Relaxed structures from a DFT study of a free-standing 2.32 nm thick (110) film of RhAl (Pm-3m); 11 atomic layers

They can include metastable forms, forms that only their symmetry keeps from distorting, and reference structures, such as a clean host or a free molecule. Many lattices were held, and may come from another functional.

A film (11 Al and 11 Rh atoms), relaxed in PBEsol:
22
Lattice="2.9774 0 0 0 4.2107 0 0 0 36.1" pbc="T T F"
Al 1.489 2.105 7.459
Rh 0 0 7.649
Al 1.489 0 9.625
Rh 0 2.105 9.699
Al 1.489 2.105 11.74
Rh 0 0 11.769
Al 1.489 0 13.843
Rh 0 2.105 13.862
Rh 0 0 15.953
Al 1.489 2.105 15.95
Al 1.489 0 18.05
Rh 0 2.105 18.05
Rh 0 0 20.147
Al 1.489 2.105 20.15
Rh 0 2.105 22.238
Al 1.489 0 22.257
Rh 0 0 24.331
Al 1.489 2.105 24.36
Rh 0 2.105 26.401
Al 1.489 0 26.475
Rh 0 0 28.451
Al 1.489 2.105 28.641

A film (11 Al and 11 Rh atoms), relaxed in r2SCAN:
22
Lattice="2.9774 0 0 0 4.2107 0 0 0 36.1" pbc="T T F"
Al 1.489 2.105 7.425
Rh 0 0 7.602
Al 1.489 0 9.583
Rh 0 2.105 9.665
Rh 0 0 11.742
Al 1.489 2.105 11.714
Al 1.489 0 13.825
Rh 0 2.105 13.845
Rh 0 0 15.944
Al 1.489 2.105 15.941
Al 1.489 0 18.05
Rh 0 2.105 18.05
Rh 0 0 20.156
Al 1.489 2.105 20.159
Al 1.489 0 22.275
Rh 0 2.105 22.255
Rh 0 0 24.358
Al 1.489 2.105 24.386
Rh 0 2.105 26.435
Al 1.489 0 26.517
Rh 0 0 28.498
Al 1.489 2.105 28.675
